Relaxed surfaces of Zr9N10In3 (R-3m)

Miller indices refer to the conventional cell with roughly a = 3.2 Å, c = 103.0 Å. A slab's termination, or an adsorbate's site, needn't be the most stable one. Unless it was free, the lattice is the bulk crystal's, which may come from another functional.

A (0001) slab (3 In, 10 N and 9 Zr atoms), relaxed in r2SCAN with the first 17 atoms held:
22
Lattice="3.2324 0 0 -1.6162 2.7993 0 0 0 46.1507" pbc="T T F"
N 0 1.866 12.104
Zr 0 0 13.495
N 0 1.866 14.914
Zr 1.616 0.933 16.154
N 0 0 17.448
Zr 0 1.866 18.863
N 0 0 20.277
Zr 1.616 0.933 21.547
N 0 1.866 22.816
Zr 0 0 24.23
N 0 1.866 25.645
Zr 1.616 0.933 26.939
N 0 0 28.18
Zr 0 1.866 29.598
N 0 0 30.989
Zr 1.616 0.933 32.368
N 0 1.866 33.393
In 0 0 7.487
N 0 0 9.7
Zr 1.616 0.933 10.724
In 0 1.866 35.61
In 0 1.866 38.715

A (10-11) slab (12 In, 40 N and 36 Zr atoms), relaxed in r2SCAN with the first 31 atoms held:
88
Lattice="3.2324 0 0 -1.6162 34.2208 0 0 0 27.2722" pbc="T T F"
N 1.616 27.641 11.485
N 1.616 24.833 11.562
Zr 1.616 10.894 11.942
Zr 1.616 5.467 12.09
Zr 1.616 0.076 12.237
Zr 0 28.907 12.384
Zr 0 23.48 12.532
N 0 9.541 12.912
N 0 6.732 12.989
Zr 0 2.784 13.097
N 1.616 33.054 13.204
N 1.616 30.226 13.281
Zr 1.616 26.274 13.389
N 1.616 22.481 13.493
In 1.616 17.225 13.636
In 1.616 20.281 13.553
In 1.616 14.169 13.719
N 1.616 11.969 13.779
Zr 1.616 8.175 13.883
N 1.616 4.224 13.991
N 1.616 1.396 14.068
Zr 0 31.666 14.176
N 0 27.718 14.283
N 0 24.909 14.36
Zr 0 10.97 14.74
Zr 0 5.543 14.888
Zr 0 0.153 15.035
Zr 1.616 28.983 15.182
Zr 1.616 23.556 15.33
N 1.616 9.617 15.711
N 1.616 6.809 15.787
Zr 0 2.623 7.749
In 1.616 13.714 7.837
Zr 1.616 26.213 8.007
N 1.616 11.592 8.148
N 1.616 4.066 8.396
N 1.616 1.223 8.472
N 0 24.827 8.725
N 0 27.632 8.668
Zr 0 10.823 9.124
Zr 0 5.281 9.366
Zr 0 0.067 9.507
Zr 1.616 28.807 9.673
Zr 1.616 23.62 9.776
N 1.616 6.598 10.18
N 1.616 9.433 10.225
Zr 1.616 2.7 10.335
N 0 33.004 10.406
N 0 30.138 10.506
N 0 22.482 10.575
Zr 0 26.24 10.614
In 0 14.089 10.839
In 0 17.203 10.846
In 0 20.25 10.782
N 0 11.875 10.938
Zr 0 8.098 11.021
N 0 4.142 11.182
N 0 1.313 11.255
Zr 1.616 31.601 11.318
Zr 1.616 2.85 15.953
N 0 33.137 16.017
N 0 30.308 16.09
Zr 0 26.359 16.246
In 0 20.387 16.258
In 0 14.177 16.399
N 0 22.588 16.357
In 0 17.144 16.457
Zr 0 8.209 16.659
N 0 11.97 16.711
N 0 4.311 16.767
N 0 1.446 16.865
Zr 1.616 31.751 16.938
N 1.616 25.025 17.04
N 1.616 27.855 17.091
Zr 1.616 10.823 17.499
Zr 1.616 5.64 17.599
Zr 1.616 0.163 17.766
Zr 0 29.17 17.907
Zr 0 23.665 18.161
N 0 6.815 18.604
N 0 9.618 18.553
In 1.616 18.863 18.556
N 1.616 33.229 18.801
N 1.616 30.385 18.877
N 1.616 23.034 19.236
Zr 1.616 8.232 19.267
Zr 0 31.829 19.524
In 1.616 21.307 20.484

A (01-15) slab (12 In, 40 N and 36 Zr atoms), relaxed in r2SCAN with the first 47 atoms held:
88
Lattice="3.2324 0 0 1.6162 34.5248 0 0 0 29.1951" pbc="T T F"
Zr 3.232 21.911 11.748
In 1.616 15.56 11.824
Zr 3.232 9.209 11.899
Zr 1.616 30.101 11.924
In 1.616 18.59 12.237
N 1.616 4.933 12.258
N 1.616 20.77 12.534
Zr 3.232 27.29 12.482
N 1.616 34.017 12.458
N 1.616 7.716 12.638
N 3.232 2.295 12.84
Zr 1.616 24.53 13.047
Zr 3.232 32.633 13.211
Zr 3.232 6.212 13.374
N 1.616 28.447 13.581
N 3.232 23.026 13.784
Zr 1.616 3.452 13.939
N 3.232 9.972 13.887
N 1.616 31.25 13.964
In 3.232 12.152 14.184
N 3.232 25.809 14.163
Zr 3.232 0.641 14.498
Zr 1.616 21.533 14.522
In 3.232 15.182 14.598
Zr 1.616 8.831 14.673
Zr 3.232 29.722 14.697
N 3.232 4.555 15.032
In 3.232 18.211 15.011
N 3.232 33.639 15.231
N 3.232 20.391 15.308
Zr 1.616 26.912 15.256
N 3.232 7.338 15.411
N 1.616 1.917 15.614
Zr 3.232 24.152 15.821
Zr 1.616 32.255 15.984
Zr 1.616 5.834 16.148
N 3.232 28.068 16.355
N 1.616 22.647 16.557
Zr 3.232 3.073 16.713
N 1.616 9.594 16.661
N 3.232 30.871 16.737
N 1.616 25.431 16.937
In 1.616 11.774 16.958
Zr 1.616 0.263 17.272
Zr 3.232 21.154 17.296
Zr 3.232 8.453 17.447
In 1.616 14.804 17.371
Zr 1.616 25.36 7.723
N 3.232 23.873 8.203
N 3.232 26.652 8.602
Zr 1.616 22.494 9.046
Zr 3.232 1.364 9.213
In 3.232 18.994 9.407
N 3.232 21.261 9.664
N 3.232 34.385 9.695
Zr 1.616 27.655 9.784
N 1.616 2.689 10.092
Zr 3.232 24.959 10.294
Zr 1.616 33.072 10.528
N 3.232 28.812 10.849
N 1.616 23.405 10.977
N 1.616 10.227 11.108
Zr 3.232 3.744 11.244
In 1.616 12.34 11.163
N 3.232 31.659 11.217
N 1.616 26.22 11.367
Zr 1.616 1.017 11.767
Zr 1.616 29.347 17.428
N 1.616 4.15 17.831
In 1.616 18.002 18.009
Zr 3.232 26.62 17.951
N 1.616 33.23 17.978
N 1.616 20.119 18.07
N 1.616 6.973 18.223
N 3.232 1.558 18.351
Zr 3.232 31.816 18.667
Zr 3.232 5.419 18.902
N 1.616 27.675 19.103
Zr 1.616 2.716 19.413
N 3.232 9.145 19.548
N 1.616 30.503 19.501
In 3.232 11.397 19.674
Zr 3.232 29 19.983
In 3.232 14.589 20.122
Zr 1.616 7.886 20.155
N 3.232 3.724 20.588
N 3.232 6.51 20.992
Zr 1.616 5.024 21.472

A (10-14) slab (12 In, 40 N and 36 Zr atoms), relaxed in r2SCAN with the first 40 atoms held:
88
Lattice="3.2324 0 0 0 34.4111 0 0 0 28.5824" pbc="T T F"
Zr 0 26.205 11.752
Zr 0 5.361 12.149
Zr 1.616 31.642 12.097
N 0 22.432 12.164
In 0 20.245 12.402
N 1.616 27.716 12.526
N 1.616 9.488 12.637
Zr 0 0 12.734
In 0 17.206 12.734
N 1.616 24.923 12.831
N 1.616 6.695 12.942
In 0 14.166 13.066
N 0 11.979 13.304
Zr 0 29.05 13.319
Zr 1.616 2.769 13.371
Zr 0 8.206 13.716
N 1.616 33.251 13.799
Zr 0 23.653 13.908
N 0 4.276 14.145
N 1.616 30.438 14.106
Zr 1.616 11.061 14.343
N 0 1.464 14.451
Zr 1.616 26.509 14.535
Zr 1.616 5.664 14.932
N 1.616 22.736 14.946
Zr 0 31.946 14.88
In 1.616 20.549 15.185
N 0 28.02 15.309
N 0 9.791 15.42
Zr 1.616 0.304 15.517
In 1.616 17.509 15.517
N 0 25.227 15.613
N 0 6.999 15.725
In 1.616 14.47 15.848
N 1.616 12.283 16.087
Zr 1.616 29.354 16.102
Zr 0 3.072 16.153
Zr 1.616 8.51 16.499
N 0 33.554 16.582
Zr 1.616 23.957 16.691
In 0 13.246 7.219
N 0 11.153 7.714
Zr 1.616 2.158 8.06
N 0 3.653 8.584
Zr 1.616 10.451 8.736
N 0 0.821 8.897
Zr 1.616 25.948 9.19
Zr 1.616 4.947 9.45
N 0 27.432 9.725
N 0 9.156 9.96
N 0 24.611 10.037
Zr 1.616 34.163 10.024
In 1.616 13.874 10.123
N 0 6.326 10.152
N 1.616 11.644 10.454
Zr 0 2.453 10.627
Zr 1.616 28.704 10.625
Zr 1.616 7.898 10.869
N 0 32.967 11.039
Zr 1.616 23.513 11.192
N 1.616 3.963 11.351
N 0 30.101 11.359
Zr 0 10.778 11.521
N 1.616 1.146 11.655
N 1.616 4.612 16.893
N 0 30.745 16.9
Zr 0 11.209 17.062
N 1.616 1.744 17.212
Zr 0 26.817 17.387
Zr 0 6.009 17.624
Zr 1.616 32.256 17.622
N 0 23.046 17.768
In 0 20.825 17.88
In 0 16.327 18.089
N 1.616 28.38 18.101
Zr 0 0.541 18.221
N 1.616 10.102 18.215
N 1.616 25.537 18.298
N 1.616 7.282 18.526
Zr 0 29.762 18.803
Zr 0 8.769 19.059
N 1.616 33.889 19.352
Zr 0 24.236 19.488
In 1.616 18.785 19.733
N 1.616 31.057 19.666
Zr 0 32.553 20.19
N 1.616 23.552 20.542
In 1.616 21.547 21.242

A (01-18) slab (12 In, 40 N and 36 Zr atoms), relaxed in r2SCAN with the first 50 atoms held:
88
Lattice="3.2324 0 0 0 35.0131 0 0 0 30.2845" pbc="T T F"
Zr 0 1.688 12.19
N 0 19.062 12.161
Zr 0 28.413 12.291
Zr 1.616 33.855 12.524
Zr 1.616 25.567 12.625
N 1.616 8.192 12.654
Zr 0 22.77 12.97
In 1.616 10.342 13.123
N 0 32.274 13.134
Zr 0 6.992 13.347
N 1.616 2.701 13.366
N 1.616 21.212 13.585
N 0 0.025 13.737
In 1.616 13.329 13.775
N 0 26.633 13.813
Zr 1.616 30.835 13.775
N 1.616 5.445 13.965
Zr 0 19.666 14.203
N 1.616 23.957 14.184
In 1.616 16.316 14.427
N 0 29.396 14.416
Zr 0 3.887 14.58
Zr 1.616 1.091 14.924
N 1.616 18.466 14.896
Zr 1.616 27.816 15.026
Zr 0 33.258 15.259
N 0 7.595 15.389
Zr 0 24.97 15.36
Zr 1.616 22.174 15.705
In 0 9.745 15.858
N 1.616 31.678 15.869
N 0 2.104 16.101
Zr 1.616 6.395 16.082
N 0 20.616 16.32
In 0 12.732 16.51
N 1.616 26.036 16.548
Zr 0 30.239 16.51
N 1.616 34.441 16.472
N 0 4.849 16.7
Zr 1.616 19.069 16.938
N 0 23.36 16.919
In 0 15.719 17.162
N 1.616 28.8 17.151
Zr 1.616 3.291 17.315
N 0 17.869 17.631
Zr 0 0.494 17.659
Zr 0 27.219 17.761
Zr 1.616 32.661 17.993
N 1.616 6.998 18.124
Zr 1.616 24.373 18.095
Zr 0 24.013 7.729
N 1.616 22.486 8.086
N 1.616 25.228 8.708
In 1.616 17.511 8.838
Zr 0 21.054 8.81
N 1.616 19.756 9.318
Zr 0 26.135 9.965
Zr 0 34.418 10.027
Zr 1.616 23.403 10.259
N 1.616 32.873 10.387
N 0 21.793 10.807
N 1.616 0.68 10.988
N 1.616 27.211 11.117
Zr 0 31.494 11.133
Zr 1.616 20.185 11.432
N 0 24.582 11.425
In 0 16.861 11.663
N 1.616 30.025 11.708
In 1.616 9.215 18.577
N 0 31.049 18.577
Zr 0 5.869 18.842
N 1.616 1.483 18.86
In 1.616 12.301 19.15
Zr 1.616 29.58 19.152
N 0 33.867 19.173
N 0 25.381 19.297
N 1.616 4.278 19.478
N 0 28.201 19.897
Zr 0 2.668 20.026
Zr 1.616 26.656 20.258
Zr 1.616 34.943 20.32
N 0 6.333 20.981
In 0 8.581 21.256
Zr 1.616 5.02 21.477
N 0 0.841 21.574
In 0 11.678 21.874
N 0 3.585 22.2
Zr 1.616 2.067 22.556
